Relaxed point defects in SnGe7Te8 (R3m)

Each is one defect in a periodic cell, named by the atoms that it adds and removes. Nearby atoms may have rearranged, and its site needn't be the most stable one. Unless it was free, the lattice is the bulk crystal's, which may come from another functional.

One interstitial O atom (Ge28OSn4Te32, charge -2), loosely relaxed in r2SCAN+rVV10:
65
Lattice="-8.4153 -4.8586 7.2788 0 9.7171 7.2788 -8.4153 4.8586 -7.2788" pbc="T T T"
Ge -8.538 2.512 -3.573
Te -8.405 4.734 -1.655
Te -10.502 8.391 -1.656
Te -6.397 8.403 -1.703
Te -8.427 11.968 -1.664
Te -12.635 4.598 -1.63
Te -4.224 4.695 -1.647
Ge -4.176 0.189 -0.095
Ge -8.417 7.459 -0.084
Sn -8.468 0.127 -0.011
Ge -14.716 3.696 0.039
Ge -10.496 3.773 -0.036
Ge -6.312 3.821 -0.048
Sn -12.637 7.325 0.048
Sn -16.557 0.238 0.152
Ge -13.093 0.383 0.22
O -14.7 1.276 0.952
Te -4.27 2.279 2.002
Te -14.739 5.793 2.017
Te -10.473 5.902 2.014
Te -6.319 5.914 2.006
Te -2.127 5.926 2.023
Te -12.596 9.609 2.003
Te -8.418 9.576 1.987
Te -10.54 13.196 2.002
Te -8.329 2.343 2.101
Te -12.253 2.375 2.134
Te -4.195 9.635 2.078
Te -6.302 12.956 2.061
Te -0.327 2.423 2.151
Ge -14.7 1.226 2.935
Ge -8.384 -2.289 3.6
Ge -4.197 -2.337 3.609
Ge -6.29 1.377 3.648
Ge -12.589 4.992 3.639
Ge -8.398 4.991 3.626
Ge -4.211 5.031 3.608
Ge -10.526 8.701 3.625
Ge -6.31 8.712 3.613
Ge -12.543 -2.372 3.691
Ge -10.338 1.388 3.747
Ge -2.236 1.393 3.715
Te -10.595 10.817 5.503
Te -10.408 3.53 5.625
Te -6.358 3.503 5.581
Te -12.62 7.126 5.604
Te -8.416 7.115 5.65
Te -4.206 7.161 5.638
Te -6.25 10.824 5.559
Te -2.154 10.827 5.558
Te -8.381 -0.213 5.67
Ge -14.728 6.069 7.117
Ge -8.376 2.573 7.235
Ge -10.517 -1.07 7.266
Sn -12.628 2.518 7.274
Ge -6.303 6.245 7.256
Ge -10.549 6.272 7.269
Ge -2.079 6.27 7.268
Te -8.427 4.687 9.221
Te -6.303 8.328 9.238
Te -10.52 8.329 9.282
Ge -6.294 3.75 10.807
Ge -8.429 0.105 10.95
Ge -10.493 3.832 10.908
Te -6.289 5.882 12.521

One interstitial O atom (Ge28OSn4Te32), loosely relaxed in r2SCAN+rVV10:
65
Lattice="-8.4153 -4.8586 7.2788 0 9.7171 7.2788 -8.4153 4.8586 -7.2788" pbc="T T T"
Te -8.425 7.23 -5.27
Ge -8.414 2.611 -3.778
Te -8.423 4.841 -1.97
Te -12.648 4.708 -1.73
Te -4.18 4.718 -1.744
Te -10.468 8.406 -1.75
Te -6.375 8.41 -1.749
Te -8.418 11.966 -1.657
Ge -12.599 0.194 -0.127
Ge -4.225 0.199 -0.125
Ge -10.188 3.786 -0.092
Ge -6.624 3.792 -0.102
Ge -8.416 7.488 -0.119
Sn -8.411 0.152 0.022
Sn -12.553 7.358 0.064
Sn -4.275 7.362 0.069
O -8.393 3.196 0.633
Te -8.418 9.547 1.946
Te -10.556 13.206 1.939
Te -6.282 13.211 1.942
Te -6.317 -1.344 2.018
Te -12.571 2.293 1.966
Te -4.279 2.296 1.958
Te -10.439 5.838 2.023
Te -6.397 5.832 2.025
Te -14.706 5.884 1.997
Te -2.13 5.887 2
Te -12.623 9.628 2.071
Te -4.212 9.631 2.076
Te -8.433 2.197 2.443
Ge -12.633 -2.268 3.624
Ge -8.408 -2.252 3.602
Ge -4.189 -2.267 3.629
Ge -14.72 1.439 3.58
Ge -2.12 1.44 3.58
Ge -12.585 5.003 3.594
Ge -4.239 5.006 3.599
Ge -10.499 8.678 3.602
Ge -6.327 8.68 3.606
Ge -8.411 4.865 3.719
Ge -10.773 1.293 3.824
Ge -6.066 1.295 3.826
Te -14.656 10.815 5.53
Te -10.565 10.839 5.505
Te -6.267 10.842 5.506
Te -2.18 10.822 5.528
Te -8.412 -0.135 5.628
Te -12.607 7.148 5.635
Te -4.23 7.152 5.635
Te -10.486 3.53 5.683
Te -6.356 3.532 5.677
Te -8.417 7.171 5.761
Ge -10.523 -1.015 7.245
Ge -6.292 -1.02 7.24
Ge -14.715 6.247 7.242
Ge -2.113 6.246 7.241
Sn -8.413 -4.731 7.279
Ge -8.414 2.607 7.292
Ge -10.545 6.257 7.311
Ge -6.279 6.26 7.315
Te -8.418 4.712 9.289
Te -10.512 8.366 9.292
Ge -8.41 0.135 10.901
Ge -10.524 3.83 10.908
Ge -6.299 3.831 10.907

One interstitial O atom (Ge28OSn4Te32, charge -1, atomic moments summing to 0.6 μB), loosely relaxed in r2SCAN+rVV10:
65
Lattice="-8.4153 -4.8586 7.2788 0 9.7171 7.2788 -8.4153 4.8586 -7.2788" pbc="T T T"
Te -8.422 7.241 -5.265
Ge -8.413 2.629 -3.777
Te -8.425 4.88 -2.059
Te -12.66 4.694 -1.715
Te -4.174 4.699 -1.718
Te -10.468 8.409 -1.742
Te -6.372 8.414 -1.741
Te -8.419 11.969 -1.655
Ge -12.587 0.207 -0.113
Ge -4.242 0.207 -0.116
Ge -10.129 3.788 -0.128
Ge -6.696 3.789 -0.14
Ge -8.416 7.497 -0.108
Sn -8.411 0.215 0.105
Sn -12.557 7.343 0.056
Sn -4.267 7.349 0.058
O -8.41 3.182 0.5
Te -8.42 9.549 1.936
Te -10.562 13.214 1.938
Te -6.275 13.217 1.941
Te -12.532 2.288 1.961
Te -4.311 2.29 1.952
Te -10.436 5.836 2.013
Te -6.398 5.83 2.004
Te -14.709 5.885 2.012
Te -2.129 5.89 2.016
Te -12.618 9.63 2.064
Te -4.217 9.631 2.067
Te -8.419 2.157 2.548
Ge -12.627 -2.256 3.644
Ge -4.193 -2.257 3.644
Ge -8.409 -2.234 3.618
Ge -14.691 1.442 3.571
Ge -2.144 1.445 3.569
Ge -12.568 4.994 3.579
Ge -4.258 4.992 3.577
Ge -10.494 8.664 3.602
Ge -6.333 8.666 3.601
Ge -8.407 4.836 3.675
Ge -10.686 1.297 3.879
Ge -6.139 1.298 3.876
Te -14.655 10.819 5.532
Te -10.565 10.839 5.504
Te -6.27 10.833 5.501
Te -2.184 10.824 5.53
Te -12.603 7.145 5.625
Te -4.231 7.146 5.622
Te -8.417 -0.156 5.692
Te -10.476 3.537 5.686
Te -6.36 3.538 5.68
Te -8.418 7.178 5.738
Ge -14.706 6.258 7.236
Ge -2.121 6.255 7.233
Sn -8.412 -4.724 7.287
Ge -10.571 -1.034 7.282
Ge -6.253 -1.038 7.276
Ge -8.413 2.582 7.277
Ge -10.518 6.264 7.288
Ge -6.304 6.268 7.29
Te -8.417 4.717 9.289
Te -10.512 8.361 9.298
Te -6.32 8.365 9.298
Ge -8.41 0.136 10.906
Ge -10.533 3.833 10.898
Ge -6.291 3.833 10.899
